Relaxed structures: Ni(001) on ZrO2(101) (tetragonal zirconia structure)

The metal film is strained to fit the substrate, and the learned potential PET-MAD placed it. DFT then relaxed the substrate's upper half and the film's two nearest planes, with the rest of the film rigid.

The substrate's slab alone (48 O and 24 Zr atoms), relaxed in r2SCAN+rVV10:
72
Lattice="-6.3211 3.5935 0 -6.3211 -10.7805 0 0 0 25.5332" pbc="T T F"
O -7.342 -8.796 5.5
O -7.342 -5.202 5.5
O -7.342 -1.609 5.5
O -1.021 -1.609 5.5
O -10.836 -7.143 5.751
O -4.515 -7.143 5.751
O -4.515 -3.549 5.751
O -4.515 0.044 5.751
Zr -5.489 -8.908 6.36
Zr -5.489 -5.314 6.36
Zr -5.489 -1.721 6.36
Zr -5.489 1.873 6.36
Zr -8.568 -7.261 6.455
Zr -8.568 -3.667 6.455
Zr -2.247 -3.667 6.455
Zr -2.247 -0.074 6.455
O -9.403 -8.99 7.049
O -9.403 -5.397 7.049
O -9.403 -1.803 7.049
O -3.082 -1.803 7.049
O -6.687 -7.078 7.276
O -6.687 -3.484 7.276
O -6.687 0.109 7.276
O -0.366 0.109 7.276
O -5.256 -8.886 8.438
O -5.256 -5.293 8.438
O -5.256 -1.7 8.438
O -5.257 1.894 8.438
O -8.82 -7.187 8.737
O -8.82 -3.593 8.737
O -2.499 -3.593 8.737
O -2.499 0 8.737
Zr -6.514 -7.187 9.327
Zr -9.674 -5.39 9.327
Zr -3.353 -5.39 9.327
Zr -6.514 -3.593 9.327
Zr -3.353 -1.797 9.327
Zr -6.514 0 9.327
Zr -0.193 0 9.327
Zr -3.353 1.797 9.327
O -7.405 -8.98 9.935
O -7.405 -5.387 9.935
O -7.405 -1.793 9.935
O -1.084 -1.793 9.935
O -10.94 -7.089 10.213
O -4.619 -7.089 10.213
O -4.619 -3.496 10.213
O -4.619 0.098 10.213
O -9.519 -8.877 11.379
O -9.519 -5.284 11.379
O -3.198 -5.284 11.379
O -3.198 -1.69 11.379
O -6.782 -7.188 11.605
O -6.782 -3.594 11.605
O -6.782 -0.001 11.605
O -0.461 -0.001 11.605
Zr -7.636 -9.043 12.194
Zr -7.636 -5.45 12.194
Zr -7.636 -1.856 12.194
Zr -1.315 -1.856 12.194
Zr -10.716 -7.122 12.296
Zr -4.395 -7.122 12.296
Zr -4.395 -3.528 12.296
Zr -4.395 0.065 12.296
O -5.363 -8.943 12.909
O -5.363 -5.35 12.909
O -5.363 -1.756 12.909
O -5.363 1.837 12.909
O -8.853 -7.02 13.143
O -8.853 -3.426 13.143
O -2.532 -3.426 13.143
O -2.532 0.167 13.143

The strained film alone (60 Ni atoms), relaxed in r2SCAN+rVV10:
60
Lattice="-6.3211 3.5935 0 -6.3211 -10.7805 0 0 0 25.5332" pbc="T T F"
Ni -6.672 -9.468 15.438
Ni -8.779 -8.27 15.438
Ni -5.408 -7.312 15.438
Ni -10.886 -7.072 15.438
Ni -7.515 -6.114 15.438
Ni -4.144 -5.155 15.438
Ni -9.622 -4.916 15.438
Ni -6.251 -3.958 15.438
Ni -2.88 -2.999 15.438
Ni -8.358 -2.76 15.438
Ni -4.987 -1.802 15.438
Ni -1.615 -0.843 15.438
Ni -7.094 -0.604 15.438
Ni -3.723 0.354 15.438
Ni -5.83 1.552 15.438
Ni -7.094 -7.791 17.1
Ni -9.201 -6.593 17.1
Ni -5.83 -5.635 17.1
Ni -11.308 -5.395 17.1
Ni -7.937 -4.437 17.1
Ni -4.565 -3.479 17.1
Ni -10.044 -3.239 17.1
Ni -6.672 -2.281 17.1
Ni -3.301 -1.323 17.1
Ni -8.78 -1.083 17.1
Ni -5.408 -0.125 17.1
Ni -2.037 0.833 17.1
Ni -7.515 1.073 17.1
Ni -4.144 2.031 17.1
Ni -6.251 3.229 17.1
Ni -6.673 -9.469 18.858
Ni -8.78 -8.271 18.858
Ni -5.409 -7.313 18.858
Ni -10.887 -7.073 18.858
Ni -7.516 -6.115 18.858
Ni -4.145 -5.157 18.858
Ni -9.623 -4.917 18.858
Ni -6.252 -3.959 18.858
Ni -2.881 -3.001 18.858
Ni -8.359 -2.761 18.858
Ni -4.988 -1.803 18.858
Ni -1.616 -0.845 18.858
Ni -7.095 -0.605 18.858
Ni -3.724 0.353 18.858
Ni -5.831 1.551 18.858
Ni -7.095 -7.792 20.591
Ni -9.202 -6.594 20.591
Ni -5.831 -5.636 20.591
Ni -11.309 -5.396 20.591
Ni -7.938 -4.438 20.591
Ni -4.566 -3.48 20.591
Ni -10.045 -3.24 20.591
Ni -6.673 -2.282 20.591
Ni -3.302 -1.324 20.591
Ni -8.78 -1.084 20.591
Ni -5.409 -0.126 20.591
Ni -2.038 0.832 20.591
Ni -7.516 1.072 20.591
Ni -4.145 2.03 20.591
Ni -6.252 3.228 20.591
